Relaxed structures: I4/mmm WSi2(001) on P63cm GdInO3(10-10)

8 cells of WSi2(001) on 1 of GdInO3(10-10), with [100] along [1-210]; the film is strained by −1.3% and −4.0% in the plane and +1.1% along its normal. The learned potential PET-MAD placed the film on the substrate, for up to three pairs of terminations. DFT then relaxed up to 6 Å on each side of the interface, with the rest of the substrate held and the rest of the film rigid, and the same atoms of each slab alone.

The strained slab of I4/mmm WSi2(001) alone (48 Si and 24 W atoms), relaxed in r2SCAN+rVV10:
72
Lattice="6.3234 0 0 0 12.2973 0 0 0 24" pbc="T T F"
Si 1.654 1.059 6.742
Si 4.815 1.059 6.742
Si 1.654 4.133 6.742
Si 4.816 4.133 6.742
Si 1.654 7.208 6.742
Si 4.816 7.208 6.742
Si 1.654 10.282 6.742
Si 4.816 10.282 6.742
W 0.073 2.597 8.085
W 3.235 2.597 8.085
W 0.073 5.671 8.085
W 3.235 5.671 8.085
W 0.073 8.745 8.085
W 3.235 8.745 8.085
W 0.073 11.82 8.085
W 3.235 11.819 8.085
Si 1.654 1.06 9.354
Si 4.816 1.06 9.354
Si 1.654 4.134 9.354
Si 4.816 4.134 9.354
Si 1.654 7.208 9.354
Si 4.816 7.208 9.354
Si 1.654 10.282 9.354
Si 4.816 10.282 9.354
Si 0.073 2.598 10.673
Si 3.234 2.598 10.673
Si 0.073 5.672 10.673
Si 3.234 5.672 10.673
Si 0.073 8.747 10.673
Si 3.234 8.747 10.673
Si 0.073 11.821 10.673
Si 3.234 11.821 10.673
W 1.653 1.061 12.001
W 4.815 1.061 12.001
W 1.653 4.135 12.001
W 4.815 4.135 12.001
W 1.653 7.21 12.001
W 4.815 7.21 12.001
W 1.653 10.284 12.001
W 4.815 10.284 12.001
Si 0.074 2.597 13.313
Si 3.235 2.597 13.313
Si 0.074 5.671 13.313
Si 3.235 5.671 13.313
Si 0.074 8.745 13.313
Si 3.235 8.745 13.313
Si 0.074 11.82 13.313
Si 3.235 11.82 13.313
Si 1.655 1.06 14.634
Si 4.816 1.06 14.634
Si 1.655 4.134 14.634
Si 4.816 4.134 14.634
Si 1.655 7.208 14.634
Si 4.816 7.208 14.634
Si 1.655 10.283 14.634
Si 4.816 10.283 14.634
W 0.073 2.598 15.882
W 3.234 2.598 15.882
W 0.073 5.673 15.882
W 3.234 5.673 15.882
W 0.073 8.747 15.882
W 3.234 8.747 15.882
W 0.073 11.821 15.882
W 3.234 11.821 15.882
Si 1.657 1.061 17.235
Si 4.818 1.061 17.235
Si 1.657 4.135 17.235
Si 4.818 4.135 17.235
Si 1.657 7.21 17.235
Si 4.818 7.21 17.235
Si 1.657 10.284 17.235
Si 4.818 10.284 17.235

The interface (24 Gd, 24 In, 72 O, 48 Si and 24 W atoms), relaxed in r2SCAN+rVV10:
192
Lattice="6.3234 0 0 0 12.2973 0 0 0 46.08" pbc="T T F"
O 5.258 4.834 6.794
O 1.067 10.982 6.793
O 2.953 3.292 6.861
O 3.373 9.444 6.86
In 5.002 2.816 7.015
O 1.348 6.947 7.049
In 1.323 8.965 7.015
O 4.979 0.798 7.051
Gd 3.159 5.589 7.103
Gd 3.165 11.741 7.104
O 2.02 0.693 8.534
O 4.304 6.84 8.531
Gd 6.32 5.708 8.636
In 4.288 8.945 8.648
Gd 0.003 11.856 8.636
In 2.037 2.797 8.651
O 6.298 3.138 8.714
O 0.027 9.289 8.714
O 2.158 4.936 8.912
O 4.165 11.084 8.912
Gd 3.164 0.028 10.537
O 5.447 0.756 10.51
O 3.138 2.443 10.467
In 5.244 2.835 10.516
O 5.098 4.943 10.486
Gd 3.159 6.177 10.537
O 0.877 6.904 10.509
O 3.187 8.591 10.465
In 1.081 8.984 10.516
O 1.227 11.092 10.487
O 2.196 4.933 12.145
O 4.127 11.082 12.145
In 2.107 2.837 12.299
O 0 3.176 12.298
Gd 0 5.714 12.298
In 4.216 8.985 12.299
O 0 9.324 12.298
Gd 0 11.863 12.298
O 2.016 0.761 12.457
O 4.307 6.91 12.457
O 5.178 0.761 13.964
O 1.146 6.91 13.964
In 5.269 2.837 14.122
O 3.162 3.176 14.123
Gd 3.162 5.714 14.123
In 1.054 8.985 14.122
O 3.162 9.324 14.123
Gd 3.162 11.863 14.123
O 5.358 4.933 14.276
O 0.966 11.082 14.276
Gd 0 0.023 15.949
O 2.291 0.761 15.949
O 0 2.46 15.949
In 2.109 2.837 15.949
O 1.931 4.933 15.949
Gd 0 6.172 15.949
O 4.032 6.91 15.949
O 0 8.609 15.949
In 4.214 8.985 15.949
O 4.392 11.082 15.949
O 5.358 4.933 17.621
O 0.966 11.082 17.621
In 5.269 2.837 17.775
O 3.162 3.176 17.774
Gd 3.162 5.714 17.774
In 1.054 8.985 17.775
O 3.162 9.324 17.774
Gd 3.162 11.863 17.774
O 5.178 0.761 17.933
O 1.146 6.91 17.933
O 2.016 0.761 19.441
O 4.307 6.91 19.441
In 2.107 2.837 19.599
O 0 3.176 19.6
Gd 0 5.714 19.6
In 4.216 8.985 19.599
O 0 9.324 19.6
Gd 0 11.863 19.6
O 2.196 4.933 19.753
O 4.127 11.082 19.753
Gd 3.162 0.023 21.425
O 5.453 0.761 21.425
O 3.162 2.46 21.425
In 5.271 2.837 21.425
O 5.093 4.933 21.425
Gd 3.162 6.172 21.425
O 0.87 6.91 21.425
O 3.162 8.609 21.425
In 1.053 8.985 21.425
O 1.23 11.082 21.425
O 2.235 4.905 23.137
O 4.089 11.054 23.138
O 0.037 3.187 23.183
Gd 0.046 5.706 23.186
O 6.287 9.335 23.185
Gd 6.279 11.855 23.186
In 2.125 2.804 23.332
In 4.199 8.953 23.332
O 2.046 0.733 23.43
O 4.279 6.883 23.431
O 5.011 0.769 24.873
O 1.313 6.918 24.874
In 5.412 2.895 25.076
O 3.318 3.264 25.064
O 5.428 5.019 25.138
Gd 3.218 5.683 25.063
In 0.914 9.043 25.077
O 3.01 9.411 25.069
O 0.897 11.167 25.138
Gd 3.107 11.831 25.065
O 0.726 2.27 26.082
O 5.607 8.422 26.095
Gd 6.317 0.191 26.637
Gd 0.008 6.338 26.638
In 2.591 2.777 26.983
In 3.739 8.926 26.988
O 2.218 0.559 27.183
O 1.71 4.788 27.19
O 4.103 6.704 27.176
O 4.61 10.944 27.189
Si 4.76 4.212 28.726
Si 1.561 10.368 28.728
Si 1.874 0.835 28.82
Si 4.443 6.974 28.815
Si 4.659 1.29 28.854
Si 1.582 4.627 28.858
Si 1.663 7.432 28.858
Si 4.736 10.781 28.857
W 0.013 2.768 30.206
W 3.059 2.792 30.164
W 6.256 5.863 30.248
W 3.265 8.941 30.158
W 6.311 8.917 30.208
W 0.064 12.013 30.249
W 3.11 5.816 30.408
W 3.21 11.968 30.409
Si 1.593 1.25 31.537
Si 4.756 1.262 31.508
Si 4.737 4.277 31.498
Si 1.566 7.41 31.507
Si 4.728 7.399 31.534
Si 1.586 10.425 31.497
Si 1.517 4.294 31.554
Si 4.803 10.443 31.553
Si 3.154 2.778 32.858
Si 6.308 2.769 32.854
Si 3.157 5.846 32.886
Si 6.308 5.853 32.856
Si 0.014 8.918 32.853
Si 3.168 8.927 32.858
Si 0.013 12.001 32.856
Si 3.165 11.994 32.886
W 1.58 1.236 34.195
W 4.742 1.236 34.195
W 1.58 4.311 34.195
W 4.742 4.311 34.195
W 1.58 7.385 34.195
W 4.742 7.385 34.195
W 1.58 10.459 34.195
W 4.742 10.459 34.195
Si 0 2.772 35.508
Si 3.162 2.772 35.508
Si 0 5.846 35.508
Si 3.162 5.846 35.508
Si 0 8.921 35.508
Si 3.162 8.921 35.508
Si 0 11.995 35.508
Si 3.162 11.995 35.508
Si 1.581 1.235 36.829
Si 4.743 1.235 36.829
Si 1.581 4.309 36.829
Si 4.743 4.309 36.829
Si 1.581 7.384 36.829
Si 4.743 7.384 36.829
Si 1.581 10.458 36.829
Si 4.743 10.458 36.829
W 3.161 2.773 38.077
W 6.323 2.773 38.077
W 3.161 5.848 38.077
W 6.323 5.848 38.077
W 3.161 8.922 38.077
W 6.323 8.922 38.077
W 3.161 11.996 38.077
W 6.323 11.996 38.077
Si 1.583 1.236 39.429
Si 4.745 1.236 39.429
Si 1.583 4.311 39.429
Si 4.745 4.311 39.429
Si 1.583 7.385 39.429
Si 4.745 7.385 39.429
Si 1.583 10.459 39.429
Si 4.745 10.459 39.429
